Relaxed structures: P63/mmc Hf(10-10) on P212121 GeF2(101)

3 cells of Hf(10-10) on 1 of GeF2(101), with [0001] along [010]; the film is strained by +1.4% and −4.8% in the plane and +1.6% along its normal. The learned potential PET-MAD placed the film on the substrate, for up to three pairs of terminations. DFT then relaxed up to 6 Å on each side of the interface, with the rest of the substrate held and the rest of the film rigid, and the same atoms of each slab alone.

The interface (F40Ge20Hf30), relaxed in r2SCAN+rVV10:
90
Lattice="5.0903 0 0 0 9.093 0 0 0 46.08" pbc="T T F"
Ge 0.007 3.523 6.973
F 4.623 0.706 7.231
F 0.475 5.229 7.383
Ge 2.62 6.536 7.855
F 1.383 7.963 7.879
F 1.406 2.871 8.074
F 3.951 3.509 8.568
Ge 0.082 0.146 8.823
F 3.936 7.738 8.785
F 2.955 1.248 9.53
F 2.127 6.017 9.533
Ge 2.575 2.972 9.852
Ge 0.005 5.764 10.964
F 4.619 2.81 11.199
F 0.432 7.471 11.438
Ge 2.527 8.628 11.918
F 1.366 1.017 11.998
F 1.195 5.09 12.28
F 3.74 5.878 12.557
F 3.895 0.846 12.826
Ge 5.051 2.349 12.925
F 3.017 3.438 13.35
F 2.073 8.157 13.661
Ge 2.585 5.166 13.884
Ge 0.04 7.941 14.81
F 4.619 4.95 15.033
F 0.472 0.576 15.344
Ge 2.506 1.665 15.769
F 1.35 3.168 15.868
F 1.195 7.229 16.137
F 3.74 8.017 16.414
F 3.895 2.985 16.683
Ge 5.051 4.488 16.781
F 3.017 5.577 17.207
F 2.073 1.203 17.517
Ge 2.585 7.305 17.74
Ge 0.04 0.987 18.667
F 4.619 7.089 18.89
F 0.472 2.715 19.201
Ge 2.506 3.804 19.626
F 1.35 5.307 19.725
F 1.195 0.275 19.994
F 3.769 0.887 20.431
F 3.88 5.182 20.572
Ge 0.045 6.582 20.619
F 2.166 3.204 21.274
F 2.693 7.772 21.526
Ge 2.435 0.575 21.696
F 1.477 5.627 22.531
Ge 2.941 6.404 23.181
F 4.206 8.938 23.392
Ge 4.658 3.326 23.458
F 1.788 7.609 24.203
Ge 0.166 1.05 24.323
F 1.247 3.837 24.483
F 0.186 5.917 25.294
Ge 3.713 2.695 25.718
F 2.581 5.899 25.896
F 2.53 9.079 26.147
Hf 1.096 7.529 26.253
Hf 1.064 4.44 26.535
F 4.159 7.541 26.531
Hf 1.134 1.497 26.842
Hf 3.814 0.029 27.932
Hf 3.6 5.962 27.954
Hf 3.936 3.083 28.248
Hf 1.092 6.084 29.325
Hf 1.277 0.032 29.632
Hf 1.365 3.087 29.638
Hf 3.851 7.574 30.655
Hf 3.845 1.525 30.802
Hf 3.845 4.585 30.805
Hf 1.278 1.541 32.486
Hf 1.278 4.572 32.486
Hf 1.278 7.603 32.486
Hf 3.822 0.027 33.525
Hf 3.822 3.058 33.525
Hf 3.822 6.089 33.525
Hf 1.276 0.027 35.275
Hf 1.276 3.058 35.275
Hf 1.276 6.089 35.275
Hf 3.826 1.543 36.343
Hf 3.826 4.574 36.343
Hf 3.826 7.605 36.343
Hf 1.281 1.538 38.064
Hf 1.281 4.569 38.064
Hf 1.281 7.6 38.064
Hf 3.826 0.023 39.04
Hf 3.826 3.054 39.04
Hf 3.826 6.085 39.04

The strained slab of P63/mmc Hf(10-10) alone (Hf30), relaxed in r2SCAN+rVV10:
30
Lattice="5.0903 0 0 0 9.093 0 0 0 25.6" pbc="T T F"
Hf 1.268 1.504 6.794
Hf 1.268 4.535 6.794
Hf 1.268 7.566 6.794
Hf 3.814 3.019 7.773
Hf 3.814 6.05 7.773
Hf 3.814 9.082 7.773
Hf 1.268 3.019 9.473
Hf 1.268 6.05 9.473
Hf 1.268 9.081 9.473
Hf 3.813 1.504 10.536
Hf 3.813 4.535 10.536
Hf 3.813 7.566 10.536
Hf 1.268 1.503 12.284
Hf 1.268 4.534 12.284
Hf 1.268 7.565 12.284
Hf 3.813 3.02 13.324
Hf 3.813 6.051 13.324
Hf 3.813 9.082 13.324
Hf 1.266 3.02 15.073
Hf 1.266 6.051 15.073
Hf 1.266 9.082 15.073
Hf 3.817 1.506 16.142
Hf 3.817 4.537 16.142
Hf 3.817 7.568 16.142
Hf 1.272 1.5 17.863
Hf 1.272 4.531 17.863
Hf 1.272 7.562 17.863
Hf 3.816 3.017 18.838
Hf 3.816 6.048 18.838
Hf 3.816 9.079 18.838
